Relaxed structures: IrOs on amorphous HfO2

The learned potential PET-MAD made the oxide and the electrode by melting and quenching. DFT then relaxed the atoms toward forces of 0.1 eV/Å.

A periodic stack of oxide and electrode (Hf42Ir43O84Os43), relaxed in r2SCAN:
212
Lattice="10.5 0 0 0 10.5 0 0 0 26.7926" pbc="T T T"
Hf 6.164 4.247 0.066
Hf 0.98 1.633 0.166
O 7.905 5.583 0.445
Hf 2.349 4.774 0.578
Hf 0.015 8.804 0.559
Hf 7.909 1.405 0.717
O 1.721 10.358 0.901
O 9.732 2.406 0.962
O 6.13 2.44 1.167
O 0.2 5.166 1.302
O 9.36 10.277 1.254
O 6.952 7.646 1.727
O 1.587 8.007 1.66
O 4.201 9.844 1.788
O 1.657 2.838 1.954
O 5.798 5.025 2.024
O 6.956 10.489 1.967
O 9.677 7.689 2.123
O 2.598 5.728 2.252
O 8.044 3.735 2.394
Hf 7.618 5.814 2.597
Hf 10.069 3.617 2.693
Hf 8.185 8.966 2.792
Hf 2.438 9.429 2.852
O 4.25 1.758 3.038
Hf 0.894 6.488 2.957
Hf 5.808 3.28 3.064
Hf 5.45 0.12 3.32
O 1.573 0.597 3.601
O 9.529 5.43 3.602
Hf 2.532 2.648 3.76
O 1.229 4.311 4.036
O 6.655 1.763 4.145
O 9.529 2.334 4.13
O 7.884 7.167 4.122
O 1.486 8.101 4.224
O 4.213 3.836 4.343
O 6.679 9.3 4.338
O 3.978 9.463 4.29
O 9.232 9.847 4.326
O 6.91 4.546 4.599
Hf 0.065 0.807 4.946
O 5.143 6.609 5.435
O 1.468 2.304 5.54
Hf 7.831 2.76 5.507
Hf 8.851 6.081 5.523
O 0.443 6.167 5.748
Hf 4.81 8.446 5.9
Hf 4.993 4.743 5.969
Hf 7.885 9.669 6.014
O 8.641 1.029 6.205
O 9.319 4.075 6.152
Hf 1.058 4.21 6.217
O 9.178 7.993 6.271
Hf 1 8.071 6.311
O 5.817 10.359 6.287
O 0.638 10.04 6.375
O 3.053 4.519 6.638
O 6.241 3.208 6.717
O 2.995 8.144 6.704
Os 5.533 0.156 8.147
Ir 8.759 4.908 8.146
Ir 9.989 10.277 8.12
Ir 8.753 7.6 8.368
Ir 6.078 8.127 8.486
Os 6.308 3.975 8.608
Os 3.336 4.051 8.665
Os 3.348 8.192 8.768
Ir 0.689 4.208 8.902
Ir 0.72 8.148 9.075
Os 7.768 10.025 9.28
Ir 4.781 6.08 9.402
Ir 3.818 1.655 9.462
Ir 1.132 1.751 9.49
Ir 9.062 2.008 9.48
Os 2.154 6.083 9.811
Ir 7.327 6.111 9.925
Ir 6.431 1.626 9.978
Os 2.235 10.046 10.075
Os 9.969 6.122 10.213
Os 4.745 9.764 10.352
Os 10.129 10.314 10.592
Os 4.964 3.727 10.708
Os 7.63 3.705 10.869
Os 8.469 8.248 11.021
Os 2.402 3.565 11.135
Os 10.15 3.728 11.298
Ir 3.144 7.974 11.426
Ir 5.856 7.7 11.525
Ir 0.406 8.015 11.771
Ir 6.878 10.152 11.882
Os 1.018 1.415 12.042
Os 8.759 1.52 12.029
Ir 3.612 1.107 12.057
Ir 4.074 5.628 12.067
Os 1.522 5.812 12.444
Ir 6.102 2.229 12.512
Ir 6.701 5.498 12.539
Ir 9.341 5.886 12.804
Ir 4.647 9.387 13.075
Os 2.022 9.655 13.072
Os 9.567 9.694 13.214
Os 3.771 3.387 13.464
Os 0.957 3.497 13.505
Os 7.611 7.91 13.515
Ir 8.398 3.546 13.601
Os 3.063 7.356 14.036
Ir 7.586 0.806 14.315
Ir 2.253 1.382 14.336
Ir 0.272 7.508 14.287
Os 10.096 1.476 14.373
Ir 4.951 5.504 14.494
Os 4.856 1.129 14.578
Ir 2.214 5.079 15.011
Os 7.629 5.726 15.022
Os 6.312 3.237 15.226
Os 9.991 4.764 15.245
Ir 6.097 9.218 15.214
Os 3.325 9.637 15.291
Os 0.727 9.914 15.382
Os 8.748 9.174 15.635
Os 3.852 3.397 16.108
Os 8.579 2.538 16.209
Ir 1.156 2.886 16.164
Ir 4.479 7.392 16.289
Os 1.71 7.301 16.368
Ir 9.524 6.875 16.59
Os 6.482 0.905 16.653
Ir 5.805 5.152 16.968
Ir 7.039 7.47 17.003
Ir 3.898 1.006 17.246
Os 8.419 4.775 17.469
Ir 0.661 5.089 17.584
Ir 3.228 5.473 17.581
Ir 0.008 8.956 17.744
Ir 5.347 9.396 17.699
Ir 1.391 0.736 17.847
Os 2.744 9.12 17.776
Os 5.545 2.89 17.965
Ir 7.971 9.749 18.036
Ir 10.198 2.764 18.309
Ir 2.59 2.987 18.384
Os 7.874 1.832 18.539
Os 1.714 7.087 18.899
Os 4.177 7.375 18.898
Os 9.845 0.407 19.195
O 7.836 5.707 19.318
O 6.47 2.462 20.08
Hf 7.217 7.492 20.087
O 0.402 6.503 20.251
Hf 0.54 4.409 20.449
O 3.549 2.276 20.542
O 5.181 7.653 20.567
Hf 7.348 4.329 20.784
O 3.901 10.294 20.803
O 10.39 0.001 20.943
Hf 2.091 0.789 20.88
O 8.71 8.428 21.044
O 6.792 10.227 20.967
O 9.301 4.152 21.121
Hf 0.181 8.175 21.316
Hf 5.345 1.046 21.477
O 1.145 2.636 21.49
O 5.245 4.638 21.455
O 7.149 6.248 21.689
O 1.967 9.081 21.778
Hf 3.524 3.838 21.935
O 1.957 5.152 21.857
Hf 3.982 8.493 21.991
Hf 8.389 10.269 22.2
O 7.352 3.901 22.81
O 0.098 6.808 22.859
O 1.95 0.761 22.955
O 9.214 1.478 22.951
O 4.395 2.287 22.961
O 6.794 1.081 23.103
O 10.158 9.24 23.126
O 4.809 9.936 23.065
Hf 6.082 5.492 23.378
O 5.112 7.349 23.411
Hf 0.547 2.197 23.471
O 2.612 7.547 23.572
O 7.742 9.089 23.721
O 4.032 4.956 23.775
O 2.079 3.545 23.93
Hf 1.596 5.72 23.86
Hf 1.496 9.55 24.005
Hf 7.833 2.572 24.203
Hf 9.316 7.632 24.345
O 9.697 3.402 24.493
Hf 6.221 10.177 24.536
O 7.609 6.451 24.579
Hf 3.982 2.908 24.877
O 5.941 3.636 24.864
O 0.612 0.811 25.114
O 10.364 5.907 25.146
Hf 4.024 7.353 25.137
O 0.516 8.48 25.411
O 3.064 9.236 25.416
O 4.99 1.034 25.456
O 7.655 0.783 25.656
O 2.525 6.106 25.814
O 5.548 8.783 25.945
O 5.418 6.119 26.035
O 7.925 3.259 26.242
O 2.863 1.735 26.269
O 1.035 3.603 26.299
Hf 9.659 4.464 26.299
O 8.756 8.217 26.275
Hf 7.001 7.347 26.53
Hf 3.775 0.018 26.717
O 4.075 3.935 26.747

A periodic stack of oxide and electrode (Hf42Ir43O84Os43), relaxed in r2SCAN:
212
Lattice="10.5 0 0 0 10.5 0 0 0 27.2624" pbc="T T T"
Hf 2.743 2.106 0.097
O 3.782 3.924 0.173
Hf 6.401 2.985 0.633
O 8.353 3.542 0.581
O 1.452 8.7 0.738
Hf 5.243 10.399 0.749
O 4.187 8.665 0.989
O 6.762 8.812 1.039
Hf 5.684 6.891 1.057
O 9.839 5.574 1.169
O 3.79 6.268 1.228
O 9.485 8.48 1.163
O 2.143 0.674 1.449
O 4.723 1.819 1.421
Hf 0.236 10.257 1.572
Hf 0.06 3.779 1.794
Hf 0.549 7.119 1.755
O 7.488 6.313 1.866
O 2.097 3.115 2.005
O 5.601 4.35 2.189
Hf 3.564 4.548 2.294
O 10.43 1.755 2.38
O 7.069 2.223 2.524
O 8.743 10.269 2.65
O 1.258 5.296 2.823
Hf 7.964 8.312 2.751
O 5.385 10.263 2.756
O 2.172 7.669 3.084
O 5.559 7.602 3.196
Hf 3.864 8.832 3.249
Hf 2.045 1.585 3.431
O 9.066 3.669 3.386
Hf 7.28 4.616 3.378
O 9.678 7.446 3.482
Hf 8.722 1.537 3.598
Hf 5.419 1.684 3.6
O 0.984 10.199 3.628
O 3.732 2.895 3.845
O 3.756 5.517 4.079
O 3.561 0.334 4.229
O 7.484 6.129 4.601
Hf 1.824 6.237 4.605
O 6.095 3.616 4.666
O 7.576 8.648 4.721
O 6.921 0.967 4.792
O 1.008 2.401 4.887
O 3.997 8.39 5.176
O 9.426 0.692 5.313
O 10.429 5.428 5.313
Hf 5.887 7.429 5.398
Hf 9.222 7.094 5.51
O 0.89 7.802 5.51
Hf 0.522 9.789 5.549
Hf 4.324 4.064 5.632
O 2.344 4.7 5.963
Hf 0.585 3.768 6.248
Hf 7.801 10.235 6.18
O 4.332 2.006 6.313
Hf 4.024 10.483 6.274
O 5.097 5.832 6.396
O 9.402 8.941 6.453
O 5.841 9.376 6.477
O 2.05 10.384 6.623
O 7.529 7.088 6.866
Ir 9.185 2.707 8.041
Ir 5.214 5.098 8.349
Os 8.013 5.288 8.26
Ir 4.071 2.666 8.427
Ir 1.287 2.405 8.617
Ir 5.385 9.468 8.585
Ir 2.72 0.334 8.681
Ir 7.684 0.59 8.72
Os 6.773 3.098 8.688
Os 7.335 7.742 8.779
Ir 0.151 5.009 8.851
Ir 3.055 8.21 9.012
Ir 2.645 4.671 9.356
Ir 0.791 9.342 9.694
Os 5.461 1.111 9.926
Os 9.242 6.74 10.122
Ir 1.312 6.832 10.066
Os 8.772 9.307 10.08
Ir 9.863 1.284 10.231
Os 8.782 3.962 10.228
Os 6.665 5.932 10.429
Ir 4.132 6.397 10.542
Ir 5.184 3.763 10.69
Os 3.864 9.814 10.746
Os 0.831 3.401 10.838
Ir 3.084 1.792 10.925
Ir 6.186 8.492 10.979
Os 7.369 2.033 11.143
Ir 1.223 0.102 11.796
Ir 2.938 4.362 12.054
Ir 10.124 8.333 12.126
Os 8.594 0.134 12.278
Ir 9.982 5.242 12.259
Ir 5.912 0.205 12.401
Ir 7.402 4.298 12.405
Os 7.884 6.915 12.445
Ir 1.7 6.69 12.558
Os 3.816 8.152 12.572
Ir 9.676 2.568 12.76
Ir 5.272 5.825 12.861
Ir 3.422 0.231 13.233
Os 1.819 2.284 13.237
Ir 4.601 2.601 13.33
Os 6.172 8.285 13.655
Ir 7.221 2.029 13.788
Os 1.603 8.934 13.809
Os 10.386 0.428 14.114
Os 1.158 4.694 14.174
Os 8.618 8.914 14.187
Os 8.982 4.568 14.549
Os 3.639 4.588 14.629
Ir 10.157 6.855 14.565
Ir 6.306 4.331 14.904
Os 5.431 0.518 14.973
Ir 3.927 8.91 15.1
Ir 7.585 6.704 15.219
Os 0.023 2.707 15.312
Os 4.941 6.603 15.325
Ir 2.221 6.747 15.276
Os 2.159 1.111 15.519
Os 8.211 0.45 15.683
Ir 4.407 2.627 16.072
Os 6.681 9.021 16.145
Ir 8.048 2.909 16.314
Os 1.676 9.126 16.415
Ir 9.418 8.443 16.613
Os 10.492 0.471 16.721
Os 0.258 5.313 16.734
Os 2.034 3.396 16.819
Os 3.782 5.234 17.131
Ir 3.962 0.061 17.182
Os 6.249 1.168 17.351
Os 6.315 6.333 17.462
Ir 4.386 7.953 17.634
Os 6.073 3.959 17.696
Ir 10.171 2.938 17.917
Os 2.053 7.068 17.855
Ir 8.509 4.937 18.215
Ir 1.995 1.219 18.303
Ir 8.214 10.333 18.326
Os 10.3 6.897 18.633
Os 7.811 7.828 18.557
Os 0.377 9.341 18.619
Os 5.783 9.697 18.815
Os 7.622 2.521 19.006
Os 10.014 1.022 19.451
O 2.986 0.89 20.314
O 10.33 6.674 20.631
O 7.585 7.805 20.608
Hf 8.336 5.934 20.672
O 5.423 9.703 20.747
Hf 1.518 2.07 21.019
O 7.359 2.379 21.005
O 1.747 3.996 21.332
O 10.087 1.61 21.387
O 6.617 5.394 21.45
O 4.379 2.753 21.743
Hf 4.297 0.602 21.836
Hf 6.092 3.699 22.103
Hf 0.945 5.755 22.05
Hf 6.888 8.938 22.119
O 8.784 9.884 22.23
O 9.392 5.108 22.315
O 2.977 5.945 22.455
Hf 8.405 1.407 22.578
O 6.454 0.39 22.751
O 3.24 9.561 22.752
O 2.298 1.774 22.877
Hf 3.029 3.779 23.135
O 1.016 7.532 23.154
O 5.378 7.864 23.315
O 8.084 7.793 23.446
O 7.416 3.08 23.46
Hf 3.294 7.631 23.527
Hf 9.96 8.774 23.478
O 4.906 4.437 23.697
O 1.035 4.654 23.805
O 0.674 10.367 23.824
O 4.461 1.07 23.931
O 9.847 2.453 23.998
Hf 8.999 4.289 24.056
Hf 2.736 0.229 24.53
O 8.138 0.852 24.699
O 7.383 5.393 24.924
Hf 6.695 7.348 24.899
Hf 6.153 0.933 25.064
O 2.956 3.491 25.17
O 3.032 6.144 25.241
O 2.859 8.781 25.23
Hf 10.161 0.863 25.285
O 9.55 9.24 25.351
O 6.504 9.389 25.542
Hf 4.766 4.664 25.737
O 9.836 5.083 25.721
Hf 1.398 4.827 25.828
O 1.575 1.173 25.902
O 5.837 2.835 25.898
O 5.111 6.963 26.232
O 4.075 0.603 26.411
O 7.949 7.404 26.514
Hf 2.935 7.62 26.931
Hf 8.187 9.462 26.894
Hf 8.328 5.469 27.086
O 9.674 0.442 27.243
O 6.865 0.813 27.186
O 0.918 3.366 27.154
O 6.261 5.03 27.216
O 1.445 6.295 27.255

A periodic stack of oxide and electrode (Hf42Ir43O84Os43), relaxed in r2SCAN:
212
Lattice="10.5 0 0 0 10.5 0 0 0 26.6611" pbc="T T T"
Hf 0.659 0.324 0.011
O 2.438 1.434 0.033
Hf 0.623 3.865 0.005
O 2.724 4.261 0.042
O 9.167 7.851 0.177
O 6.982 9.214 0.225
O 4.281 9.518 0.157
O 9.146 0.951 0.329
Hf 4.242 5.652 0.499
Hf 7.606 3.769 0.599
O 7.826 5.719 0.583
O 2.822 7.163 0.657
O 5.211 1.605 1.113
Hf 0.612 7.462 1.207
Hf 3.333 2.74 1.372
O 9.574 3.341 1.36
O 5.388 7.131 1.422
Hf 7.425 7.585 1.459
O 1.476 3.233 2.014
O 0.505 0.462 2.072
Hf 4.001 8.614 2.112
O 4.132 4.605 2.234
Hf 9.255 1.474 2.322
O 1.993 8.807 2.31
O 7.293 3.013 2.44
O 0.481 5.935 2.654
O 9.894 8.328 2.692
O 7.597 0.47 2.858
Hf 5.798 1.594 3.086
O 4.684 10.239 3.062
O 6.912 8.422 3.205
O 3.848 2.328 3.287
O 7.778 6.004 3.334
Hf 0.74 4.078 3.732
Hf 0.954 9.683 3.778
O 9.504 2.753 3.921
O 3.792 8.056 4.073
Hf 9.864 6.908 4.193
Hf 7.936 4.083 4.338
Hf 4.088 4.254 4.264
O 9.732 0.199 4.412
O 5.946 3.346 4.471
O 2.268 5.114 4.603
Hf 7.726 9.812 4.62
Hf 6.579 7.007 4.811
O 2.312 0.063 4.931
O 9.801 5.018 4.863
O 1.038 7.848 4.902
O 6.117 0.736 4.957
O 4.764 5.993 5.031
O 1.104 2.624 5.181
O 8.5 7.97 5.191
Hf 4.394 9.803 5.199
Hf 2.889 6.969 5.596
O 6.116 8.799 5.622
O 7.302 5.405 5.793
Hf 9.673 1.752 5.923
O 7.885 2.701 5.913
O 3.866 3.117 5.947
Hf 2.397 1.662 6.41
Hf 5.724 2.275 6.383
O 8.369 0.104 6.519
O 4.264 0.763 6.6
O 3.502 8.566 6.621
O 0.596 1.184 7.277
Ir 7.062 5.444 7.754
Ir 3.373 5.76 8.193
Os 7.586 10.088 8.188
Os 0.296 2.787 8.63
Ir 3.008 3.215 8.634
Os 9.454 5.071 8.747
Ir 3.37 8.319 8.74
Ir 7.661 7.676 8.784
Ir 5.724 1.236 8.945
Os 5.602 3.808 8.885
Ir 0.721 7.33 8.971
Ir 8.125 2.736 9.142
Os 1.363 4.952 9.519
Ir 1.42 9.791 9.644
Os 5.352 6.345 9.697
Ir 5.649 9.159 9.676
Ir 3.415 0.879 9.852
Ir 9.477 9.184 9.886
Os 7.458 4.917 10.374
Ir 7.572 0.416 10.537
Ir 10.157 1.143 10.494
Os 9.359 6.725 10.742
Os 9.932 3.733 10.824
Os 2.918 6.712 10.766
Os 4.121 4.384 10.931
Ir 2.051 2.824 11.025
Ir 6.407 2.644 11.165
Os 6.972 7.562 11.289
Ir 3.52 9.093 11.336
Os 0.854 8.292 11.628
Ir 1.722 0.404 12.099
Ir 0.856 5.704 12.073
Ir 4.262 1.592 12.268
Os 4.947 6.426 12.344
Os 5.846 9.711 12.303
Os 8.455 9.442 12.353
Os 8.476 3.259 12.84
Ir 7.526 5.632 12.924
Os 5.4 4.043 13.094
Ir 0.506 3.306 13.179
Ir 9.988 0.856 13.261
Ir 2.869 4.444 13.271
Os 2.728 7.34 13.278
Ir 7.307 1.027 13.379
Ir 9.659 7.334 13.374
Ir 3.548 9.995 13.83
Os 7.026 7.981 13.921
Os 0.884 9.189 14.108
Ir 2.493 1.899 14.171
Os 9.549 5.016 14.582
Os 5.102 1.359 14.771
Os 8.796 9.624 14.883
Ir 6.905 3.21 14.984
Os 4.774 8.09 15.012
Ir 9.436 2.519 15.245
Ir 6.047 5.718 15.18
Ir 0.897 6.723 15.21
Os 4.22 3.701 15.354
Os 1.527 3.973 15.557
Os 3.3 6.112 15.638
Ir 0.728 0.631 15.806
Ir 8.689 7.141 15.977
Ir 7.415 0.942 16.083
Os 2.49 9.079 16.167
Os 6.84 8.929 16.504
Os 4.696 10.244 16.646
Ir 2.824 1.996 16.816
Os 7.925 4.747 16.754
Os 0.044 8.794 16.814
Os 10.389 5.198 17.187
Ir 5.397 2.287 17.344
Os 0.381 2.653 17.528
Ir 4.817 4.89 17.461
Os 4.355 7.621 17.529
Ir 1.792 7.01 17.644
Ir 9.382 0.247 17.834
Os 8.3 2.532 17.839
Os 6.706 6.668 17.791
Os 2.298 4.427 17.949
Os 1.525 0.198 18.166
Os 8.473 8.324 18.455
Ir 6.905 0.228 18.628
Os 3.968 0.652 18.939
Ir 6.72 4.198 18.981
Ir 8.787 5.786 19.073
Os 4.985 9.052 19.327
O 1.397 7.334 19.717
O 0.759 0.422 20.032
O 3.121 5.11 19.975
O 3.653 2.265 20.22
Hf 1.068 5.348 20.168
Hf 0.408 8.947 20.383
Hf 4.846 5.849 20.528
O 8.776 8.488 20.496
O 7.305 1.265 20.582
O 0.801 3.295 20.88
O 5.842 3.954 20.972
O 9.512 5.386 20.991
O 4.632 8 20.98
Hf 1.949 1.638 21.089
Hf 5.397 1.806 21.225
Hf 7.804 10.029 21.511
O 6.9 6.204 21.916
O 1.908 9.591 21.87
O 0.239 7.71 21.992
O 5.789 10.373 22.003
O 1.544 5.307 22.218
Hf 8.889 7.037 22.27
Hf 3.961 9.56 22.255
O 9.67 10.097 22.28
Hf 7.385 4.171 22.41
O 3.594 1.126 22.475
O 4.277 5.933 22.552
Hf 0.164 3.825 22.8
O 1.25 2.066 23.007
O 6.247 2.533 22.993
O 7.452 8.48 22.996
O 8.895 2.753 23.148
O 9.024 5.329 23.428
Hf 0.619 9.089 23.519
Hf 5.825 6.923 23.618
Hf 2.671 5.539 23.817
O 4.578 8.628 23.924
O 6.404 4.858 24.008
O 1.938 7.459 24.137
O 3.563 3.567 24.155
O 9.631 7.686 24.228
Hf 2.612 1.684 24.475
O 1.038 4.431 24.545
O 2.249 10.148 24.496
O 7.334 0.202 24.735
Hf 5.444 3.218 24.736
O 9.92 10.244 24.92
O 4.606 1.317 25.029
Hf 8.836 1.691 24.954
O 7.209 7.1 25.117
O 4.202 6.444 25.184
Hf 8.202 8.951 25.161
O 0.434 2.072 25.485
Hf 9.014 6.016 25.479
Hf 3.101 8.368 25.544
O 9.021 3.915 25.69
O 7.046 2.291 25.889
Hf 5.807 0.349 26.307
O 1.206 8.902 26.442
O 5.571 4.217 26.567
O 0.24 5.85 26.592

A periodic stack of oxide and electrode (Hf42Ir43O84Os43), relaxed in r2SCAN:
212
Lattice="10.5 0 0 0 10.5 0 0 0 26.6419" pbc="T T T"
Hf 8.577 9.729 0.039
Hf 5.824 6.91 0.321
O 10.099 8.366 0.352
O 2.203 0.496 0.624
O 4.862 3.226 0.658
O 7.348 0.868 0.897
O 1.884 5.673 0.874
O 7.059 8.612 0.934
O 4.734 0.493 1.088
O 2.226 3.086 1.143
O 1.982 8.256 1.128
O 7.152 5.597 1.292
O 4.473 8.255 1.394
O 10.37 2.369 1.537
O 9.726 5.081 1.513
O 4.475 5.669 1.56
O 9.409 10.248 1.878
Hf 0.824 4.138 2.304
Hf 3.026 6.942 2.342
Hf 6.018 9.82 2.293
Hf 3.022 1.188 2.439
Hf 5.565 4.045 2.377
Hf 0.215 8.733 2.401
Hf 8.693 1.613 2.456
O 7.493 3.31 2.477
O 1.586 10.226 3.021
Hf 8.276 5.393 3.179
O 9.078 7.255 3.161
O 1.163 7.121 3.33
O 4.334 2.848 3.402
O 2.368 4.962 3.42
O 4.24 10.463 3.448
O 7.226 0.509 3.456
O 6.169 5.3 3.823
O 6.012 8.609 3.806
O 1.852 2.1 3.918
O 9.869 4.173 3.897
O 3.454 7.563 4.229
O 9.521 1.435 4.371
O 10.116 9.333 4.42
Hf 0.936 0.308 4.876
Hf 3.113 3.407 5.03
Hf 4.547 9.191 5.037
Hf 2.02 6.244 5.091
O 8.059 5.937 5.221
Hf 9.305 7.555 5.193
Hf 7.889 0.25 5.302
O 3.897 5.236 5.572
O 1.367 4.277 5.721
O 5.861 0.198 5.825
Hf 10.116 3.266 5.821
Hf 5.937 5.767 5.796
O 2.573 9.897 5.828
O 0.462 6.946 6.012
O 7.998 8.868 5.963
O 7.732 2.035 6.209
O 5.326 7.688 6.226
O 0.702 1.699 6.361
O 3.763 2.269 6.473
O 6.02 3.957 6.636
Hf 5.68 1.945 6.889
Ir 8.713 8.725 7.848
Os 2.494 9.52 7.777
Ir 10.456 0.51 7.908
Os 4.96 8.306 8.066
Ir 9.305 4.397 8.193
Os 8.284 1.985 8.254
Os 6.7 4.266 8.594
Ir 7.327 6.743 8.595
Ir 2.548 7.232 8.759
Ir 6.936 10.123 9.045
Ir 3.236 2.207 9.126
Os 0.327 8.746 9.141
Ir 4.854 6.124 9.228
Ir 5.897 1.92 9.524
Ir 0.435 2.703 9.535
Ir 1.096 5.257 9.451
Os 4.168 10.21 9.582
Os 1.672 0.309 9.852
Os 9.297 6.045 10.154
Ir 9.109 0.619 10.3
Os 8.236 3.281 10.352
Os 5.892 8.167 10.408
Ir 4.68 3.961 10.519
Os 8.397 8.441 10.525
Os 2.518 8.618 10.937
Os 6.799 5.591 10.961
Os 2.257 3.478 11.209
Ir 3.159 6.003 11.216
Ir 6.658 0.469 11.568
Os 0.115 9.334 11.649
Ir 4.128 1.518 11.698
Ir 0.725 6.732 11.683
Os 10.267 4.166 11.807
Os 0.549 1.586 11.885
Ir 6.319 3.148 12.323
Os 4.593 9.456 12.251
Os 8.652 2.158 12.612
Ir 8.763 6.343 12.608
Ir 5.32 6.986 12.601
Ir 8.136 9.122 12.983
Ir 2.273 10.42 12.954
Os 4.323 4.672 13.231
Ir 2.686 7.609 13.254
Os 1.715 5.005 13.498
Os 2.687 2.542 13.647
Os 9.976 0.196 13.819
Os 10.404 8.016 13.891
Ir 0.093 2.817 14.14
Ir 6.724 5.268 14.051
Ir 7.086 0.891 14.159
Os 4.485 0.644 14.277
Ir 5.904 8.882 14.47
Ir 9.915 5.355 14.784
Ir 5.469 2.957 14.887
Os 8.045 7.354 14.928
Os 4.439 6.628 15.038
Os 8.062 3.168 15.142
Ir 2.993 9.169 15.223
Os 1.551 0.981 15.498
Ir 3.295 4.311 15.617
Os 1.73 6.849 15.597
Os 0.336 9.261 16.046
Ir 8.165 9.801 15.978
Os 9.677 1.363 16.264
Ir 0.988 3.547 16.468
Os 3.691 1.824 16.596
Ir 7.553 5.352 16.608
Os 4.921 9.998 16.724
Ir 6.726 1.421 16.769
Os 6.241 7.68 16.791
Ir 5.084 5.485 17.275
Os 10.239 5.675 17.269
Ir 3.549 7.712 17.328
Os 8.811 7.73 17.384
Ir 8.901 3.41 17.624
Ir 2.513 10.116 17.587
Os 2.215 5.478 17.768
Os 0.997 1.608 18.045
Os 0.872 7.787 18.001
Ir 6.29 3.451 18.326
Os 3.74 3.56 18.318
Ir 9.57 10.114 18.287
Os 6.934 9.54 18.35
Os 5.1 1.152 18.776
Ir 0.607 3.993 19.016
Ir 7.73 1.436 19.089
O 1.384 1.347 20.05
O 0.77 7.831 20.074
Hf 1.685 9.682 20.196
O 6.891 8.749 20.28
O 3.748 0.148 20.354
O 3.765 4.109 20.439
O 10.005 10.215 20.411
Hf 3.154 2.19 20.723
O 8.938 5.978 20.709
O 5.05 7.057 20.655
O 0.01 3.61 20.869
O 6.821 4.409 20.879
O 8.455 2.061 21.017
Hf 7.035 6.774 21.189
Hf 6.356 2.35 21.26
Hf 4.905 9.147 21.262
Hf 3.609 5.838 21.355
Hf 8.234 9.958 21.431
O 2.902 8.325 21.535
Hf 0.015 1.573 21.677
Hf 0.078 6.872 21.668
Hf 8.688 4.202 21.756
O 6.439 0.251 22.04
O 1.397 0.02 22.088
O 1.721 5.626 22.119
O 8.701 8.016 22.116
O 4.53 2.096 22.215
O 2 2.655 22.521
O 6.142 8.216 22.705
O 9.165 0.519 22.946
O 4.607 5.26 22.897
O 7.371 5.822 22.956
O 7.276 3.156 23.147
O 9.873 5.432 23.087
O 4.118 9.907 23.12
O 9.961 2.91 23.162
O 0.458 7.937 23.399
Hf 2.097 9.216 23.428
Hf 1.054 4.272 23.608
Hf 3.454 1.687 23.934
Hf 8.603 7.077 24.098
Hf 5.978 4.665 24.214
Hf 5.966 9.624 24.179
Hf 8.646 2.021 24.49
O 1.952 0.418 24.605
O 4.814 3.013 24.764
O 7.069 0.725 24.919
O 7.937 8.768 24.884
O 1.908 5.464 25.014
O 2.213 2.961 25.152
O 4.54 0.487 25.293
O 2.433 8.319 25.277
O 7.253 6.045 25.396
O 10.014 3.433 25.6
O 9.774 6.255 25.562
O 5.175 8.475 25.61
O 4.787 5.569 25.693
O 9.731 0.785 25.804
O 7.365 3.289 25.785
Hf 1.09 7.07 26.161
Hf 5.841 1.736 26.336
Hf 0.918 1.813 26.393
Hf 3.242 4.403 26.404
Hf 8.636 4.81 26.495
Hf 3.525 9.487 26.608
